Relaxed surfaces of RhIn2Ga13O24 (P1)

Miller indices refer to the conventional cell with roughly a = 7.5 Å, b = 7.7 Å, c = 17.1 Å, alpha = 72.7°, beta = 74.9°, gamma = 68.8°. A slab's termination, or an adsorbate's site, needn't be the most stable one. Unless it was free, the lattice is the bulk crystal's, which may come from another functional.

A (110) slab (52 Ga, 8 In, 96 O and 4 Rh atoms), relaxed in r2SCAN with the first 65 atoms held:
160
Lattice="8.6121 0 0 0.661 17.1325 0 0 0 24.7377" pbc="T T F"
Ga 2.356 4.186 10.32
Ga 4.641 6.406 10.343
Ga 2.594 12.781 10.338
Ga 4.913 14.973 10.335
Ga 0.125 2.138 10.439
Ga 9 10.72 10.523
Ga 7.093 17.092 10.46
Ga 6.806 8.544 10.615
In 1.502 7.392 10.983
Ga 3.523 9.572 11.042
Ga 3.356 0.965 11.131
Rh 5.573 3.165 11.135
Ga 7.86 5.257 11.106
O 3.784 11.552 11.148
Ga 5.788 11.787 11.125
In 1.758 15.937 11.138
O 3.493 2.996 11.225
O 7.596 3.347 11.211
O 1.198 5.303 11.196
O 3.606 7.654 11.214
Ga 8.079 13.818 11.238
O 3.859 16.177 11.211
O 5.293 1.137 11.277
O 5.795 5.225 11.278
O 1.587 9.562 11.337
O 1.425 13.844 11.286
O 6.028 13.797 11.259
O 1.274 0.989 11.357
O 7.948 7.267 11.355
O 8.158 15.865 11.395
O 7.8 11.799 11.5
O 5.888 9.833 11.647
O 5.532 3.321 13.149
O 3.476 9.621 13.091
O 5.611 12.103 13.098
O 7.717 0.859 13.241
O 3.129 1.015 13.151
O 1.216 2.98 13.222
O 3.69 5.302 13.177
O 7.71 5.395 13.175
O 5.922 7.283 13.238
O 1.385 7.497 13.211
O 1.512 11.543 13.236
O 3.826 13.954 13.194
O 7.949 14.006 13.216
Ga 1.055 1.063 13.349
Ga 5.625 5.382 13.309
O 8.267 9.233 13.345
O 6.119 15.868 13.304
O 1.543 16.133 13.299
In 3.313 3.226 13.384
Ga 7.906 7.391 13.385
Ga 1.495 9.565 13.414
Rh 6.944 10.663 13.402
In 3.56 11.822 13.421
Ga 5.781 13.995 13.359
Ga 8.071 16.063 13.381
Ga 4.733 8.505 13.938
Ga 6.603 2.078 14.039
Ga 0.181 4.204 14.11
Ga 2.536 6.382 14.116
Ga 9.033 12.752 14.098
Ga 4.929 17.028 14.092
Ga 2.692 14.979 14.189
O 5.835 9.712 14.781
O 1.161 1.213 7.134
O 1.314 10.004 7.143
O 5.475 0.788 7.187
O 7.954 3.101 7.201
O 1.544 5.113 7.235
O 7.661 7.485 7.159
O 5.744 9.394 7.248
O 8.09 11.802 7.242
O 4 15.825 7.25
O 7.937 15.989 7.172
O 3.297 3.298 7.284
O 5.573 5.356 7.32
O 3.884 7.087 7.304
O 3.545 11.948 7.318
O 1.756 13.733 7.286
O 5.724 14.02 7.333
In 7.629 0.979 7.405
Ga 1.304 3.159 7.466
Ga 3.586 5.197 7.54
In 7.858 9.654 7.464
Ga 1.474 11.847 7.519
Ga 3.755 13.884 7.535
Ga 5.976 15.978 7.491
Ga 5.778 7.335 7.557
Rh 2.628 8.572 7.652
Ga 0.313 6.326 7.959
Ga 2.868 17.088 8.041
Ga 4.425 2.037 8.11
Ga 6.761 4.194 8.129
Ga 4.693 10.699 8.097
Ga 9.139 14.898 8.097
Ga 6.919 12.874 8.173
O 1.436 7.543 8.831
O 1.654 16.055 8.991
O 3.284 1.001 9.145
O 5.626 3.07 9.068
O 7.843 5.345 9.127
O 3.527 9.627 9.094
O 5.856 11.694 9.184
O 8.06 13.88 9.249
O 1.261 3.096 9.353
O 3.508 5.294 9.432
O 1.441 11.725 9.411
O 3.729 13.895 9.431
O 6.058 16.023 9.373
O 7.651 0.966 9.516
O 5.782 7.528 9.455
O 7.926 9.573 9.574
O 7.871 11.649 14.943
O 5.381 1.068 14.975
O 3.637 7.506 15.034
O 7.659 3.151 15.078
O 1.408 5.232 15.071
O 1.615 13.788 15.054
O 3.82 16.04 15.15
O 1.145 0.998 15.314
O 5.644 5.24 15.268
O 7.907 7.362 15.343
O 1.576 9.573 15.338
O 5.875 13.88 15.32
O 8.118 16.032 15.348
O 3.416 3.091 15.514
O 3.746 11.679 15.535
Ga 6.745 6.311 16.329
Ga 0.403 8.507 16.302
Ga 2.208 2.032 16.448
Ga 4.544 4.255 16.416
Ga 7.026 14.904 16.353
Ga 0.689 17.06 16.356
Ga 2.567 10.631 16.491
Ga 4.848 12.833 16.46
Ga 8.013 11.714 16.842
Ga 3.581 7.454 16.925
In 5.826 9.62 16.904
Ga 1.597 13.831 16.946
Ga 7.698 3.146 16.972
Rh 1.334 5.292 17.043
Ga 3.807 15.945 17.03
In 5.416 0.999 17.091
O 1.611 7.32 17.122
O 8.239 13.689 17.096
O 7.562 1.183 17.24
O 1.03 3.246 17.225
O 7.898 5.098 17.172
O 3.392 5.512 17.175
O 5.556 7.49 17.155
O 7.942 9.762 17.177
O 1.36 11.878 17.191
O 3.587 14.004 17.243
O 1.808 15.794 17.176
O 3.272 0.765 17.342
O 5.745 3.121 17.307
O 3.708 9.378 17.291
O 6.097 11.716 17.293
O 5.803 16.007 17.268
